Relaxed structures from a DFT study of Ag at the coincidence interface of Cu(111) with Ti(0001)

They can include metastable forms and reference structures, such as a clean host or a free molecule. Learned potentials proposed many of the starting structures, and made any amorphous part.

A slab (AgCu83Ti36, net moment 9.8 μB), relaxed in r2SCAN with the first 21 atoms held:
120
Lattice="7.5846 4.379 0 -7.5846 4.379 0 0 0 34.55" pbc="T T F"
Ti -0.796 1.485 13.37
Ti -3.325 2.944 13.371
Ti 1.732 2.944 13.371
Ti -5.853 4.404 13.387
Ti -0.796 4.404 13.387
Ti 4.26 4.404 13.387
Ti -3.324 5.863 13.37
Ti 1.732 5.863 13.37
Ti -0.796 7.323 13.371
Cu -2.06 2.221 15.617
Cu 0.474 2.211 15.617
Cu 2.997 2.221 15.617
Cu -3.33 4.401 15.617
Cu 1.726 4.401 15.617
Cu 6.783 4.401 15.617
Cu -2.054 6.59 15.617
Cu 0.468 6.6 15.617
Cu 3.002 6.59 15.617
Cu -5.853 4.404 15.825
Cu -0.796 4.404 15.825
Cu 4.26 4.404 15.825
Ti 0.042 0.034 6.497
Ti -2.482 1.497 6.497
Ti 2.575 1.496 6.497
Ti 0.046 2.95 6.492
Ti -5.01 2.95 6.493
Ti 5.103 2.95 6.492
Ti -2.487 4.413 6.497
Ti 2.57 4.413 6.497
Ti 0.046 5.875 6.497
Ti -0.797 1.494 8.697
Ti -3.328 2.951 8.697
Ti 1.728 2.951 8.697
Ti -5.852 4.409 8.692
Ti -0.796 4.409 8.691
Ti 4.261 4.41 8.691
Ti -3.325 5.873 8.697
Ti 1.731 5.873 8.697
Ti -0.8 7.33 8.697
Ti -2.491 1.471 11.146
Ti -5.018 2.962 11.146
Ti 0.038 2.962 11.146
Ti 5.094 2.962 11.145
Ti -7.52 4.405 11.146
Ti -2.463 4.405 11.146
Ti 2.593 4.405 11.146
Ti -5.02 5.849 11.146
Ti 0.037 5.85 11.146
Cu -0.792 1.486 17.743
Cu -3.32 5.865 17.743
Cu 1.736 5.866 17.743
Cu 1.736 1.505 17.785
Cu -4.568 3.666 17.784
Cu -2.073 3.666 17.786
Cu 0.488 3.666 17.785
Cu 2.983 3.666 17.786
Cu 5.544 3.666 17.784
Cu -0.792 5.885 17.784
Cu 4.264 5.884 17.784
Cu 0.455 8.046 17.786
Cu 0.47 0.759 19.837
Cu -0.791 2.943 19.837
Cu 4.264 2.943 19.835
Cu -4.582 5.137 19.835
Cu -2.057 5.137 19.835
Cu 0.474 5.138 19.835
Cu 2.998 5.137 19.835
Cu 5.53 5.137 19.835
Cu 1.737 7.323 19.835
Cu -3.32 2.946 19.853
Cu 1.735 2.946 19.854
Cu -0.792 7.326 19.852
Cu -2.054 2.214 21.907
Cu 0.47 2.216 21.912
Cu 2.999 2.214 21.907
Cu -5.849 4.408 21.903
Cu -3.319 4.406 21.905
Cu -0.79 4.405 21.903
Cu 1.734 4.406 21.907
Cu 4.262 4.404 21.901
Cu 6.792 4.409 21.907
Cu -2.058 6.594 21.903
Cu 0.473 6.597 21.905
Cu 2.998 6.594 21.903
Cu -0.787 1.489 23.983
Cu 1.737 1.489 23.981
Cu -4.581 3.679 23.965
Cu -2.05 3.675 23.97
Cu 0.475 3.676 23.981
Cu 3 3.676 23.97
Cu 5.53 3.679 23.965
Cu -3.318 5.866 23.967
Cu -0.788 5.867 23.965
Cu 1.738 5.867 23.967
Cu 4.268 5.866 23.965
Cu 0.475 8.061 23.97
Cu -3.317 2.951 26.019
Cu 4.272 2.951 26.019
Cu -4.581 5.14 26.029
Cu -2.053 5.14 26.019
Cu 0.478 5.137 26.029
Cu 3.009 5.139 26.019
Cu 5.536 5.14 26.029
Cu -0.786 7.326 26.019
Cu 1.741 7.326 26.019
Cu 0.478 0.759 26.051
Cu -0.787 2.95 26.051
Cu 1.742 2.95 26.051
Cu -2.108 2.218 28.075
Cu 3.063 2.217 28.075
Cu -5.812 4.36 28.074
Cu -3.312 4.408 28.068
Cu 4.267 4.407 28.068
Cu 6.768 4.36 28.075
Cu -0.814 4.46 28.074
Cu 1.769 4.46 28.075
Cu -2.051 6.599 28.067
Cu 0.477 6.601 28.068
Cu 3.006 6.598 28.067
Ag 0.478 2.22 28.383
